Relaxed structures from a DFT study of an ordered monolayer of the alcohol C12H26O (R-OH → RO* + H*, R = dodecyl, H* on a surface anion) on bare monoclinic HfO2(001)

They can include metastable forms, forms that only their symmetry keeps from distorting, and reference structures, such as a clean host or a free molecule. Many lattices were held, and may come from another functional. Learned potentials proposed many of the starting structures, and made any amorphous part.

A slab (12 C, 26 H, 8 Hf and 17 O atoms), relaxed in rev-vdW-DF2 with the first 6 atoms held:
63
Lattice="5.0895 0 0 0 5.1842 0 0 0 48" pbc="T T F"
O 4.043 3.686 1
O 1.29 1.035 1.263
Hf 2.806 4.949 1.895
Hf 0.106 2.399 2.099
O 1.55 3.67 2.667
O 3.633 1.3 2.998
O 3.938 3.972 3.565
O 0.856 1.614 4.019
Hf 2.488 2.802 4.458
Hf 4.741 0.217 4.834
O 1.258 4.192 5.268
O 3.162 1.282 5.74
O 3.623 3.817 6.129
O 0.404 0.938 6.737
Hf 2.083 4.955 7.063
Hf 4.342 2.408 7.514
O 0.879 3.55 7.912
O 2.753 1.31 8.387
O 3.205 3.963 8.691
O 5.033 1.767 9.502
Hf 1.713 2.782 9.793
Hf 3.792 0.214 10.029
O 0.534 4.443 10.594
O 2.363 1.235 10.947
H 1.196 5.148 10.884
O 3.015 3.798 11.186
H 4.612 2.234 12.295
C 2.964 3.564 12.597
H 2.11 2.897 12.808
C 4.245 2.898 13.1
H 2.775 4.526 13.116
H 5.036 3.653 13.261
H 0.629 0.782 13.976
H 3.229 1.321 14.158
C 4.022 2.066 14.361
C 0.196 1.344 14.829
H 0.963 2.086 15.122
H 3.637 2.704 15.181
H 1.666 4.309 15.635
H 4.278 4.817 15.682
C 5.031 0.383 15.99
C 1.199 4.852 16.481
H 1.946 0.417 16.808
H 4.575 0.937 16.834
H 2.666 2.631 17.326
H 0.19 3.116 17.29
C 0.922 3.876 17.625
C 2.173 3.177 18.154
H 2.905 3.937 18.49
H 0.43 4.419 18.456
H 3.641 0.97 19.032
H 1.166 1.437 18.958
C 1.886 2.206 19.299
C 3.138 1.526 19.849
H 1.377 2.75 20.12
H 3.86 2.298 20.178
H 2.142 4.979 20.678
H 4.641 4.524 20.772
C 2.856 0.572 21.009
C 4.12 5.097 21.558
H 2.346 1.127 21.818
H 4.828 0.669 21.935
H 3.895 4.403 22.384

A slab (12 C, 26 H, 8 Hf and 17 O atoms), relaxed in rev-vdW-DF2 with the first 6 atoms held:
63
Lattice="5.0895 0 0 0 5.1842 0 0 0 48" pbc="T T F"
O 4.043 3.686 1
O 1.29 1.035 1.263
Hf 2.806 4.949 1.895
Hf 0.106 2.399 2.099
O 1.55 3.67 2.667
O 3.633 1.3 2.998
O 3.938 3.971 3.566
O 0.86 1.608 4.015
Hf 2.488 2.797 4.458
Hf 4.743 0.214 4.834
O 1.254 4.182 5.275
O 3.165 1.278 5.737
O 3.623 3.815 6.13
O 0.411 0.943 6.733
Hf 2.083 4.952 7.065
Hf 4.347 2.409 7.513
O 0.873 3.561 7.93
O 2.762 1.307 8.383
O 3.202 3.957 8.691
O 5.043 1.754 9.498
Hf 1.713 2.773 9.808
Hf 3.797 0.206 10.02
O 0.531 4.421 10.628
O 2.347 1.204 10.933
H 1.196 5.132 10.901
O 3.044 3.769 11.177
H 4.814 2.323 12.255
C 3.249 3.747 12.591
H 3.788 4.675 12.878
C 4.072 2.543 13.046
H 3.418 1.66 13.129
H 2.268 3.78 13.106
H 1.119 1.175 13.957
H 0.429 3.625 14.235
C 4.817 2.778 14.358
C 0.496 1.533 14.803
H 4.866 0.719 15.017
H 4.111 3.082 15.155
H 2.677 0.067 15.64
H 2.129 2.545 15.795
C 1.384 1.759 16.024
C 2.102 0.493 16.487
H 1.351 4.909 16.759
H 0.774 2.158 16.858
H 4.282 4.17 17.346
H 3.812 1.468 17.386
C 3.04 0.727 17.67
C 3.715 4.637 18.175
H 2.471 1.191 18.5
H 2.939 3.9 18.462
H 0.348 0.411 19.07
H 0.791 3.116 19.07
C 4.651 4.873 19.36
C 0.211 3.593 19.885
H 4.086 0.173 20.182
H 4.511 2.867 20.158
H 2.352 2.037 20.824
H 1.918 4.54 20.813
C 1.125 3.821 21.088
C 1.755 2.53 21.609
H 0.981 1.814 21.93
H 0.544 4.304 21.896
H 2.42 2.716 22.467

A slab (12 C, 26 H, 8 Hf and 17 O atoms), relaxed in rev-vdW-DF2 with the first 6 atoms held:
63
Lattice="5.0895 0 0 0 5.1842 0 0 0 48" pbc="T T F"
O 4.043 3.686 1
O 1.29 1.035 1.263
Hf 2.806 4.949 1.895
Hf 0.106 2.399 2.099
O 1.55 3.67 2.667
O 3.633 1.3 2.998
O 3.939 3.972 3.564
O 0.856 1.614 4.02
Hf 2.488 2.8 4.457
Hf 4.741 0.215 4.834
O 1.259 4.192 5.268
O 3.162 1.281 5.738
O 3.624 3.815 6.127
O 0.401 0.935 6.742
Hf 2.082 4.954 7.063
Hf 4.344 2.412 7.512
O 0.88 3.547 7.909
O 2.758 1.312 8.386
O 3.202 3.97 8.687
O 5.035 1.771 9.513
Hf 1.721 2.774 9.8
Hf 3.797 0.218 10.025
O 0.548 4.429 10.575
O 2.364 1.236 10.944
H 1.202 5.119 10.906
O 3.033 3.791 11.199
H 4.39 2.8 12.402
C 3.498 3.453 12.503
H 4.453 0.197 12.615
H 2.723 2.866 13.031
C 3.876 4.71 13.285
H 2.968 0.092 13.563
H 0.515 3.793 14.202
H 0.764 1.109 14.255
C 4.764 4.451 14.5
C 0.236 0.571 15.069
H 4.205 3.902 15.283
H 4.49 1.232 15.373
H 2.296 2.217 15.917
H 2.019 4.894 15.944
C 1.193 0.385 16.243
C 1.773 1.705 16.751
H 0.945 2.381 17.044
H 0.669 5.055 17.073
H 3.567 0.872 17.635
H 3.826 3.383 17.617
C 2.733 1.54 17.927
C 3.297 2.864 18.442
H 2.462 3.532 18.729
H 2.21 1.02 18.754
H 5.084 2.032 19.339
H 0.259 4.539 19.329
C 4.248 2.7 19.627
C 4.81 4.022 20.148
H 3.974 4.692 20.428
H 3.72 2.179 20.451
H 1.779 0.524 21.067
H 1.493 3.187 21.063
C 0.659 3.857 21.344
C 1.214 0.001 21.856
H 0.401 0.673 22.177
H 0.118 3.341 22.159
H 1.891 5.041 22.713

A slab (24 C, 52 H, 24 Hf and 50 O atoms), relaxed in rev-vdW-DF2 with the first 18 atoms held:
150
Lattice="-10.179 5.1842 0 -5.0895 -5.1842 0 0 0 48" pbc="T T F"
O -11.226 -1.498 1
O -6.136 -1.498 1
O -11.226 3.686 1
O -13.978 1.035 1.263
O -8.889 1.035 1.263
O -3.799 1.035 1.263
Hf -12.462 -0.235 1.895
Hf -7.373 -0.235 1.895
Hf -2.283 -0.235 1.895
Hf -4.983 -2.785 2.099
Hf -10.072 2.399 2.099
Hf -4.983 2.399 2.099
O -8.629 -1.515 2.667
O -3.539 -1.515 2.667
O -8.629 3.67 2.667
O -6.546 -3.885 2.998
O -11.635 1.299 2.998
O -6.546 1.299 2.998
O -11.331 -1.21 3.562
O -6.243 -1.221 3.566
O -11.339 3.962 3.596
O -4.214 -3.597 4
O -9.307 1.592 3.998
O -4.22 1.603 3.988
Hf -7.697 -2.385 4.455
Hf -2.615 -2.386 4.476
Hf -7.69 2.796 4.454
Hf -5.424 -4.966 4.839
Hf -10.528 0.223 4.835
Hf -5.424 0.22 4.815
O -8.942 -1.01 5.294
O -3.84 -1.008 5.273
O -8.947 4.141 5.304
O -6.992 -3.899 5.719
O -7.001 1.283 5.737
O -12.105 1.279 5.766
O -11.647 -1.356 6.105
O -6.576 -1.364 6.138
O -1.498 -1.373 6.22
O -4.634 0.984 6.645
O -4.652 -4.227 6.699
O -9.741 1.019 6.709
Hf -13.188 -0.253 7.071
Hf -8.082 -0.217 7.063
Hf -3.042 -0.242 7.112
Hf -5.895 -2.824 7.477
Hf -5.791 2.413 7.489
Hf -10.978 2.376 7.552
O -4.28 -1.618 7.916
O -9.358 -1.486 7.972
O -9.391 3.604 8
O -7.438 -3.895 8.31
O -12.533 1.26 8.413
O -7.377 1.27 8.385
O -12.042 -1.293 8.64
O -6.957 -1.249 8.763
O -1.946 -1.238 8.939
O -4.983 1.635 9.292
O -5.114 -3.6 9.416
O -10.125 1.577 9.479
Hf -8.424 2.637 9.579
Hf -3.499 -2.408 9.798
Hf -8.713 -2.089 9.917
Hf -6.076 0.101 10.047
Hf -11.612 0.23 10.119
Hf -1.5 0.463 10.127
O -13.402 -0.862 10.731
O -4.492 -0.918 10.668
O -10.269 -1.113 10.784
O -7.828 -3.531 10.991
O -7.026 1.821 10.994
O -12.574 1.718 11.055
O -7.569 -0.761 11.215
H -14.204 -0.534 11.248
H -6.385 2.561 11.187
O -0.549 -0.393 11.669
C -7.995 -0.543 12.577
H -8.591 0.387 12.607
H -5.596 -2.051 12.713
H -8.657 -1.378 12.865
H -8.176 3.587 12.871
C -0.843 -0.586 13.066
H -1.912 -0.856 13.16
H -6.15 0.375 13.208
H -10.353 2.552 13.232
C -6.815 -0.453 13.527
H -5.78 -4.804 13.583
C -6.002 -1.736 13.691
C -10.171 3.523 13.732
H -6.136 2.613 13.838
C -8.667 3.808 13.829
H -3.457 -2.985 13.903
H -6.668 -2.549 14.036
H -13.588 -0.299 14.018
H -4.248 -0.667 14.356
H -7.218 -0.15 14.513
C -4.859 -1.532 14.685
H -11.19 -1.107 14.827
H -3.983 1.681 14.838
H -8.309 1.931 14.844
C -6.447 3.026 14.819
H -10.574 3.418 14.756
C -3.947 -2.742 14.868
C -7.973 2.984 14.914
H -4.555 -3.625 15.14
H -11.621 1.274 15.142
H -2.306 -1.607 15.7
H -5.283 -1.246 15.669
H -8.897 -2.007 15.768
C -4.24 2.158 15.806
C -2.884 -2.519 15.944
H -1.819 0.721 15.919
C -5.759 2.25 15.94
H -8.293 3.336 15.915
H -6.176 1.226 15.985
C -12.105 1.487 16.115
H -9.582 0.425 16.228
H -12.68 0.577 16.373
H -6.722 -2.927 16.776
C -7.173 -3.936 16.858
H -3.381 -2.301 16.91
H -6.012 2.717 16.912
H -4.048 0.362 16.995
C -3.602 1.374 16.953
H -10.5 2.672 16.952
H -9.901 4.976 16.992
H -7.427 -0.426 17.194
C -9.998 0.591 17.242
C -11.024 1.722 17.171
H -10.51 -0.351 17.517
H -4.577 -3.842 17.802
C -5.037 -4.839 17.924
H -8.342 1.794 17.948
H -3.866 1.859 17.912
C -1.462 0.513 18.046
H -1.935 -0.482 18.152
C -7.815 -0.287 18.222
C -8.845 0.844 18.214
H -11.498 1.86 18.163
H -8.32 -1.234 18.485
H -6.118 0.888 18.928
H -6.785 -4.12 18.978
H -13.492 -0.491 18.979
H -5.916 -0.867 19.141
C -9.489 4.817 19.115
C -6.649 -0.044 19.179
H -9.244 0.985 19.237
H -9.924 3.815 19.258
H -14.737 0.201 20.046
H -7.003 0.042 20.219

A slab (24 C, 52 H, 24 Hf and 50 O atoms), relaxed in rev-vdW-DF2 with the first 18 atoms held:
150
Lattice="-10.179 5.1842 0 -5.0895 -5.1842 0 0 0 48" pbc="T T F"
O -11.226 -1.498 1
O -6.136 -1.498 1
O -11.226 3.686 1
O -13.978 1.035 1.263
O -8.889 1.035 1.263
O -3.799 1.035 1.263
Hf -12.462 -0.235 1.895
Hf -7.373 -0.235 1.895
Hf -2.283 -0.235 1.895
Hf -4.983 -2.785 2.099
Hf -10.072 2.399 2.099
Hf -4.983 2.399 2.099
O -8.629 -1.515 2.667
O -3.539 -1.515 2.667
O -8.629 3.67 2.667
O -6.546 -3.885 2.998
O -11.635 1.299 2.998
O -6.546 1.299 2.998
O -11.333 -1.209 3.565
O -6.242 -1.222 3.579
O -11.336 3.968 3.577
O -4.22 -3.589 3.998
O -9.318 1.613 4.005
O -4.222 1.6 4.01
Hf -7.704 2.812 4.45
Hf -7.696 -2.382 4.471
Hf -2.604 -2.393 4.464
Hf -5.431 -4.965 4.831
Hf -10.532 0.232 4.828
Hf -5.428 0.212 4.833
O -8.92 -0.977 5.259
O -3.848 -1.032 5.3
O -8.94 4.171 5.292
O -7.002 -3.903 5.747
O -12.104 1.284 5.733
O -6.999 1.301 5.732
O -11.66 -1.342 6.119
O -6.569 -1.356 6.175
O -1.468 -1.369 6.167
O -4.641 -4.205 6.694
O -9.759 0.971 6.72
O -4.661 0.961 6.696
Hf -13.188 -0.237 7.094
Hf -8.116 -0.225 7.072
Hf -3.011 -0.247 7.08
Hf -5.875 2.402 7.43
Hf -5.813 -2.804 7.529
Hf -10.921 2.411 7.551
O -9.338 -1.627 7.857
O -4.292 -1.529 8.003
O -9.288 3.548 7.974
O -7.426 -3.901 8.388
O -12.432 1.242 8.383
O -7.401 1.304 8.359
O -12.037 -1.269 8.723
O -7.03 -1.263 8.796
O -1.923 -1.235 8.752
O -5.029 -3.567 9.369
O -5.068 1.664 9.377
O -10.151 1.696 9.539
Hf -8.529 -2.434 9.706
Hf -8.398 2.713 9.826
Hf -3.476 -2.296 9.915
Hf -6.201 0.167 9.984
Hf -11.472 0.229 10.054
Hf -1.286 0.264 10.058
O -9.529 -0.818 10.638
O -9.655 4.359 10.611
O -4.888 -1.086 10.716
H -8.88 -0.086 10.905
O -7.67 1.073 10.947
O -7.46 -3.494 10.964
H -14.097 -0.162 10.975
O -12.835 1.319 10.954
O -12.211 -1.413 11.237
O -2.198 -1.17 11.274
H -10.722 -2.063 12.517
C -1.831 -1.421 12.636
C -6.707 3.38 12.564
H -4.271 -0.085 12.688
H -11.366 2.862 12.654
H -7.262 2.467 12.827
H -1.222 -0.568 12.99
H -13.891 0.184 13.045
H -3.622 -2.471 13.172
H -11.488 0.194 13.384
C -3.031 -1.613 13.546
H -6.598 0.502 13.526
C -12.033 -0.739 13.631
C -3.933 -0.389 13.691
H -8.99 3.791 13.826
C -13.514 -0.442 13.872
H -3.357 0.459 14.104
H -5.602 -1.642 14.245
H -5.451 -4.017 14.426
H -2.645 -1.913 14.54
H -8.921 1.265 14.517
H -11.571 -1.128 14.561
C -5.142 -0.69 14.576
C -6.21 0.399 14.557
H -5.751 1.374 14.816
H -7.832 -0.855 15.249
H -0.616 -0.408 15.184
C -13.838 0.254 15.197
C -5.155 -4.638 15.296
H -13.26 1.192 15.285
C -7.372 0.118 15.51
C -8.446 1.205 15.517
H -7.395 -3.143 15.604
H -4.806 -0.86 15.62
H -7.965 2.187 15.689
H -11.048 2.253 15.729
H -13.521 -0.387 16.044
H -2.553 0.451 16.325
H -10.059 0.04 16.377
C -7.165 -3.75 16.501
H -6.974 -0.001 16.537
C -5.65 -3.952 16.569
H -9.517 -2.389 16.571
C -9.518 0.984 16.584
H -5.144 -2.978 16.701
C -10.518 2.134 16.695
H -9.964 3.079 16.858
H -2.903 -1.972 16.997
H -4.674 1.211 17.311
H -11.725 -1.568 17.418
H -5.387 -4.563 17.455
C -9.34 -2.967 17.5
H -9.024 0.842 17.565
C -7.83 -3.1 17.714
H -12.096 1.008 17.663
C -11.536 1.949 17.821
H -7.388 -2.102 17.898
C -2.344 -2.074 17.947
H -1.78 -1.132 18.071
H -6.923 2.009 18.09
C -6.516 3.007 18.335
H -7.631 -3.701 18.622
C -10.112 -2.312 18.645
H -10.994 1.826 18.78
H -9.689 -1.311 18.856
H -3.904 -3.171 19.008
C -3.326 -2.238 19.106
H -4.044 -1.403 19.15
H -8.394 3.724 19.197
C -7.33 3.625 19.47
H -4.89 2.279 19.57
H -12.046 -0.555 19.728
H -2.794 -2.275 20.07
H -7.276 3.005 20.38

A slab (24 C, 52 H, 24 Hf and 50 O atoms), relaxed in rev-vdW-DF2 with the first 18 atoms held:
150
Lattice="-10.179 5.1842 0 -5.0895 -5.1842 0 0 0 48" pbc="T T F"
O -11.226 -1.498 1
O -6.136 -1.498 1
O -11.226 3.686 1
O -13.978 1.035 1.263
O -8.889 1.035 1.263
O -3.799 1.035 1.263
Hf -12.462 -0.235 1.895
Hf -7.373 -0.235 1.895
Hf -2.283 -0.235 1.895
Hf -4.983 -2.785 2.099
Hf -10.072 2.399 2.099
Hf -4.983 2.399 2.099
O -8.629 -1.515 2.667
O -3.539 -1.515 2.667
O -8.629 3.67 2.667
O -6.546 -3.885 2.998
O -11.635 1.299 2.998
O -6.546 1.299 2.998
O -11.332 -1.208 3.564
O -6.243 -1.221 3.566
O -11.336 3.962 3.589
O -4.214 -3.599 4.001
O -9.307 1.592 3.998
O -4.223 1.605 3.992
Hf -7.696 -2.385 4.456
Hf -2.61 -2.391 4.469
Hf -7.689 2.794 4.455
Hf -5.424 -4.971 4.839
Hf -10.527 0.223 4.838
Hf -5.424 0.219 4.815
O -8.942 -1.009 5.295
O -3.838 -1.011 5.265
O -8.947 4.136 5.308
O -6.994 -3.904 5.72
O -7.002 1.28 5.736
O -12.106 1.276 5.763
O -11.644 -1.358 6.109
O -6.579 -1.371 6.136
O -1.49 -1.378 6.199
O -4.656 -4.236 6.703
O -9.736 1.026 6.71
O -4.641 0.972 6.653
Hf -13.183 -0.251 7.07
Hf -3.043 -0.261 7.102
Hf -8.076 -0.21 7.061
Hf -5.907 -2.835 7.477
Hf -5.777 2.417 7.496
Hf -10.973 2.39 7.553
O -4.29 -1.641 7.895
O -9.352 -1.477 7.972
O -9.384 3.617 8.021
O -7.454 -3.907 8.31
O -12.519 1.256 8.407
O -7.372 1.276 8.392
O -12.033 -1.288 8.651
O -6.949 -1.245 8.761
O -1.961 -1.252 8.873
O -4.977 1.657 9.299
O -5.126 -3.615 9.436
O -10.116 1.591 9.484
Hf -8.409 2.641 9.589
Hf -3.498 -2.427 9.773
Hf -8.692 -2.078 9.925
Hf -6.054 0.105 10.041
Hf -11.578 0.23 10.115
Hf -1.543 0.442 10.109
O -4.445 -0.898 10.627
O -10.227 -1.086 10.798
O -13.324 -0.9 10.816
O -7.832 -3.516 10.998
O -12.591 1.691 11.04
O -7.015 1.811 11
O -7.503 -0.774 11.235
H -14.117 -0.45 11.194
H -6.387 2.548 11.226
O -0.706 -0.631 11.513
H -9.897 2.984 12.436
C -7.91 -0.573 12.605
H -8.583 0.303 12.64
H -5.379 -1.876 12.737
C -10.596 3.811 12.688
H -8.492 -1.458 12.915
H -11.524 3.337 13.053
H -14.43 0.288 13.228
H -6.13 0.496 13.186
H -7.654 3.104 13.419
C -6.723 -0.373 13.534
C -5.813 -1.59 13.711
C -9.974 4.725 13.741
H -3.25 -2.743 13.968
H -6.416 -2.451 14.054
H -12.293 -0.501 14.082
H -0.606 0.114 14.226
H -5.2 2.314 14.275
C -7.681 3.717 14.34
H -4.11 -0.427 14.363
H -7.134 -0.077 14.52
C -4.689 -1.307 14.71
C -9.129 3.975 14.773
C -3.74 -2.484 14.927
H -9.611 3.012 15.023
H -10.027 -1.301 15.057
H -4.329 -3.372 15.22
C -10.476 -2.302 15.208
H -11.357 1.616 15.217
H -2.939 1.426 15.397
C -6.889 3.027 15.449
H -7.324 2.026 15.634
H -2.108 -1.311 15.747
H -5.134 -1.017 15.683
H -9.108 4.552 15.715
C -2.679 -2.226 15.998
H -7.812 -2.174 16.16
C -11.89 1.788 16.174
C -8.287 -3.165 16.296
H -9.328 0.84 16.303
H -12.124 -1.592 16.392
H -12.465 0.862 16.364
C -4.713 2.183 16.39
H -5.173 1.185 16.524
H -5.883 -4.588 16.668
H -3.181 -2.015 16.963
H -10.385 2.974 17.184
H -10.041 -2.438 17.314
H -7.177 0.01 17.275
C -9.791 0.898 17.309
C -10.867 1.985 17.294
H -5.725 -2.997 17.429
C -6.197 -3.993 17.548
C -7.716 -3.841 17.544
H -10.267 -0.087 17.478
H -3.093 0.345 17.658
H -13.986 -0.264 18.008
H -8.227 2.109 18.189
C -7.606 0.037 18.296
C -8.69 1.115 18.348
H -11.387 2.007 18.271
H -8.022 -3.263 18.437
H -8.073 -0.952 18.454
C -5.672 -4.656 18.823
C -14.331 0.367 18.844
H -13.828 1.344 18.751
H -1.062 -0.462 18.938
H -5.714 -0.538 19.231
H -5.991 1.218 19.168
C -6.486 0.244 19.315
H -9.136 1.142 19.361
H -5.993 -4.058 19.696
H -13.985 -0.102 19.778
H -6.878 0.22 20.345
